Relaxed point defects in Ba6La2Fe4O15 (Cc)

Each is one defect in a periodic cell, named by the atoms that it adds and removes. Nearby atoms may have rearranged, and its site needn't be the most stable one. Unless it was free, the lattice is the bulk crystal's, which may come from another functional.

One interstitial Au atom (AuBa24Fe16La8O60, net moment 39 μB), relaxed in r2SCAN+U with the lattice free:
109
Lattice="12.0473 -0.0089 0.024 5.9801 10.2701 7.151 -24.0791 -20.5674 0.0034" pbc="T T T"
Ba -6.049 -10.298 0.015
O -2.78 -3.281 0.038
Ba 0.071 0.043 0.041
Ba 6.037 -3.411 0.142
Ba -12.112 -13.805 0.151
O -19.618 -18.061 1.084
O -1.516 -7.796 1.087
O -16.599 -18.165 1.173
Ba -15.382 -15.781 1.226
La -8.628 -15.594 1.201
O -18.109 -15.467 1.195
La -12.161 -9.836 1.157
O 1.474 -7.916 1.183
La -2.583 -5.295 1.213
La 5.934 0.44 1.183
Ba 2.695 -5.516 1.265
O -0.042 -5.221 1.285
O -5.493 -12.389 1.486
O -4.366 -9.119 1.601
O 0.473 -2.102 1.552
O 10.143 0.704 1.743
O -7.908 -9.597 1.754
O 1.599 1.151 1.772
Ba -9.49 -11.98 2.105
O -10.595 -14.499 2.35
Ba -14.908 -12.18 2.341
O -12.132 -12.023 2.303
Fe -2.807 -8.442 2.344
Fe -17.88 -13.958 2.356
Ba -5.892 -6.615 2.375
O -4.61 -4.243 2.35
Ba 3.133 -1.894 2.369
Ba -3.233 -1.752 2.382
O 5.964 -1.733 2.354
Fe 3.2 1.851 2.377
Ba -11.912 -17.002 2.47
O -13.471 -14.601 2.49
Fe -9.293 -8.577 2.451
O 4.573 -4.301 2.506
Fe 0.092 -3.687 2.462
Fe 8.762 1.722 2.454
O -7.562 -14.191 3.166
O -3.099 -6.841 3.229
O 2.927 3.488 3.218
O -13.817 -9.663 3.301
O -1.574 -3.773 3.265
Fe -12.034 -13.691 3.444
O -10.556 -9.642 3.361
Fe -6.036 -3.403 3.411
O 4.257 0.642 3.372
O 7.521 0.672 3.406
O -16.519 -14.478 3.539
Ba -5.834 -10.114 3.549
O -8.778 -7.109 3.516
O 9.308 3.178 3.522
O 1.527 -4.159 3.594
Ba -0.025 -0.08 3.599
Ba 0.023 -6.882 3.766
Ba 6.009 3.452 3.773
Au -7.571 -12.546 4.329
O -13.669 -12.803 4.629
O 4.465 -2.504 4.663
O -4.605 -2.43 4.689
O -10.826 -12.807 4.813
La -12.125 -10.751 4.782
O -6.106 -5.137 4.784
La -8.625 -5.021 4.782
Ba -3.387 -4.843 4.797
La 5.915 -0.439 4.761
O 11.938 5.051 4.782
La 9.473 5.262 4.771
Ba 2.578 5.442 4.841
O -5.542 -8.266 5.203
O 0.395 1.947 5.168
O -16.461 -11.406 5.293
O 1.576 -1.215 5.297
O -1.937 -0.745 5.28
O -7.85 -10.891 5.43
O -12.133 -8.53 5.908
Ba -2.874 -8.435 5.943
O -10.621 -6.075 5.933
Fe 3.181 -1.87 5.943
Fe 9.195 8.437 5.929
Ba -9.286 -8.57 6.002
Fe -5.948 -6.639 5.985
Ba 0.115 -3.626 6.032
Fe -3.322 -1.771 5.951
O 5.963 1.695 5.958
Ba 8.802 1.714 5.986
Ba 3.072 1.832 5.956
Fe 0.057 3.586 5.986
O 7.472 4.178 5.974
O -1.469 -6.01 6.073
O 4.589 4.266 6.055
Fe 14.743 8.497 6.196
Ba 6.342 6.591 6.252
O -7.608 -6.507 6.8
O -9.036 -3.488 6.814
O 8.993 6.811 6.844
O -4.552 -0.701 6.922
O 4.237 -0.621 6.891
O 10.476 3.724 6.881
O 10.246 9.668 6.897
O 13.377 9.694 6.891
Fe -12.077 -6.878 6.999
O -2.783 -3.21 7.047
Fe 5.992 3.366 7.023
O -4.531 -6.147 7.141
O 1.512 4.086 7.099
